Relaxed structures: In0.875Ga0.125As/Al0.625Ga0.375As0.5Sb0.5 on In0.375Al0.625As(110)

Each layer is strained to the substrate's lattice, and an alloy is one quasirandom cell.

Bulk Al0.625Ga0.375As0.5Sb0.5, strained in its (110) plane (10 Al, 8 As, 6 Ga and 8 Sb atoms), relaxed in r2SCAN+rVV10:
32
Lattice="8.235 0 0 0 11.646 0 0 0 8.4158" pbc="T T T"
Al 4.117 5.841 1.047
Al 8.132 0.118 1.057
Sb 2.018 4.295 1.09
Sb 6.213 4.299 1.079
Sb 2.036 10.234 1.079
As 6.22 10.243 1.091
Ga 4.226 0.014 1.164
Ga 8.23 5.932 1.164
As 4.152 1.393 3.194
As 8.206 1.392 3.186
Ga 2.056 2.71 3.168
Sb 4.145 7.329 3.197
As 8.189 7.323 3.195
Al 6.285 8.86 3.16
Al 6.186 2.798 3.264
Al 1.935 8.749 3.27
Al 8.12 5.823 5.146
Al 4.121 11.556 5.149
Sb 2.03 4.298 5.233
As 6.223 4.283 5.218
As 6.21 10.237 5.227
As 2.02 10.252 5.213
Ga 8.224 0.019 5.251
Al 4.248 5.705 5.254
Al 2.055 8.867 7.233
Sb 4.142 1.398 7.345
As 8.19 1.389 7.331
Ga 6.28 2.913 7.261
Sb 4.158 7.33 7.314
Sb 8.204 7.309 7.34
Ga 1.937 2.808 7.366
Al 6.191 8.974 7.368

A superlattice of the two layers (20 Al, 48 As, 16 Ga, 28 In and 16 Sb atoms), relaxed in r2SCAN:
128
Lattice="8.235 0 0 0 11.646 0 0 0 34.3733" pbc="T T T"
In 8.226 0.041 1.025
As 6.195 4.194 1.015
As 2.046 10.112 0.99
As 6.191 10.097 1.047
As 2.042 4.177 1.093
In 4.116 5.738 1.095
In 0.002 5.782 1.157
In 4.126 11.632 1.2
In 2.075 8.742 3.226
As 0 1.311 3.302
In 6.161 2.832 3.262
As 0.004 7.21 3.337
As 4.114 7.161 3.276
In 6.159 8.731 3.303
In 2.08 2.836 3.354
As 4.128 1.242 3.498
As 6.176 4.269 5.443
As 2.153 10.147 5.447
As 2.059 4.314 5.512
In 4.138 5.84 5.517
In 8.213 5.837 5.546
In 8.21 11.557 5.507
As 6.079 10.062 5.602
Ga 4.135 11.542 5.564
As 4.114 1.255 7.614
In 6.152 2.845 7.622
In 2.071 8.727 7.644
As 0.001 1.342 7.68
In 2.082 2.854 7.662
As 4.211 7.265 7.701
As 8.137 7.291 7.715
Ga 6.159 8.711 7.688
As 6.165 4.219 9.847
As 6.172 10 9.794
As 2.067 4.254 9.866
In 4.134 5.803 9.868
In 8.215 5.804 9.895
As 2.057 10.09 9.861
In 4.141 11.594 9.902
In 8.207 11.591 9.876
As 8.23 1.317 12.1
In 2.087 2.844 12.082
In 6.155 2.84 12.061
As 0 7.189 12.126
As 4.116 7.166 12.084
In 2.072 8.725 12.069
In 6.162 8.723 12.102
As 4.133 1.232 12.22
As 6.178 4.266 14.231
As 2.153 10.17 14.24
As 2.058 4.294 14.261
In 4.139 5.83 14.317
Ga 4.145 11.553 14.329
In 8.21 11.574 14.32
In 8.213 5.834 14.361
As 6.087 10.078 14.38
As 4.133 1.224 16.421
In 2.075 2.809 16.389
In 6.155 2.844 16.389
In 2.072 8.756 16.424
As 8.217 1.31 16.532
As 4.23 7.307 16.484
As 8.131 7.328 16.53
Ga 6.17 8.798 16.506
Al 4.135 5.996 18.521
Ga 4.23 0.039 18.591
Al 8.115 0.095 18.635
Sb 2.045 4.452 18.612
Ga 8.207 6.032 18.619
As 6.2 10.221 18.584
Sb 6.179 4.415 18.678
Sb 2.042 10.289 18.721
As 4.157 1.455 20.633
As 8.196 1.462 20.707
Ga 2.057 2.792 20.657
Sb 4.144 7.403 20.728
As 8.182 7.391 20.695
Al 6.274 8.928 20.703
Al 6.179 2.873 20.813
Al 1.935 8.801 20.876
Al 8.122 5.885 22.644
Al 4.121 11.645 22.632
As 6.211 10.326 22.749
Ga 8.225 0.108 22.785
As 6.228 4.343 22.773
Sb 2.029 4.352 22.751
Al 4.25 5.757 22.765
As 2.021 10.338 22.78
Sb 4.141 1.47 24.847
Ga 6.279 2.984 24.817
Sb 4.159 7.397 24.819
Sb 8.206 7.378 24.839
Al 2.057 8.938 24.784
As 8.192 1.466 24.867
Ga 1.939 2.884 24.902
Al 6.191 9.043 24.879
Al 8.137 0.18 26.991
Sb 2.023 4.372 27.046
Sb 6.211 4.379 27.045
Al 4.118 5.924 26.98
Sb 2.038 10.297 27.047
As 6.221 10.312 27.018
Ga 4.226 0.081 27.084
Ga 8.233 6.009 27.088
As 4.155 1.457 29.119
As 8.204 1.463 29.107
Ga 2.058 2.777 29.129
Sb 4.149 7.407 29.134
As 8.188 7.407 29.11
Al 6.283 8.943 29.093
Al 6.185 2.871 29.228
Al 1.938 8.823 29.246
Al 8.123 5.892 31.039
Al 4.12 11.625 31.076
Ga 8.23 0.099 31.166
Sb 2.029 4.377 31.191
As 6.229 4.352 31.194
Al 4.249 5.765 31.174
As 2.021 10.318 31.2
As 6.213 10.31 31.166
Sb 4.126 1.498 33.242
As 8.217 1.51 33.208
Sb 4.133 7.371 33.234
Sb 8.221 7.352 33.223
Al 2.052 8.931 33.233
Ga 6.269 2.982 33.259
Al 6.185 8.961 33.257
Ga 1.955 2.927 33.366
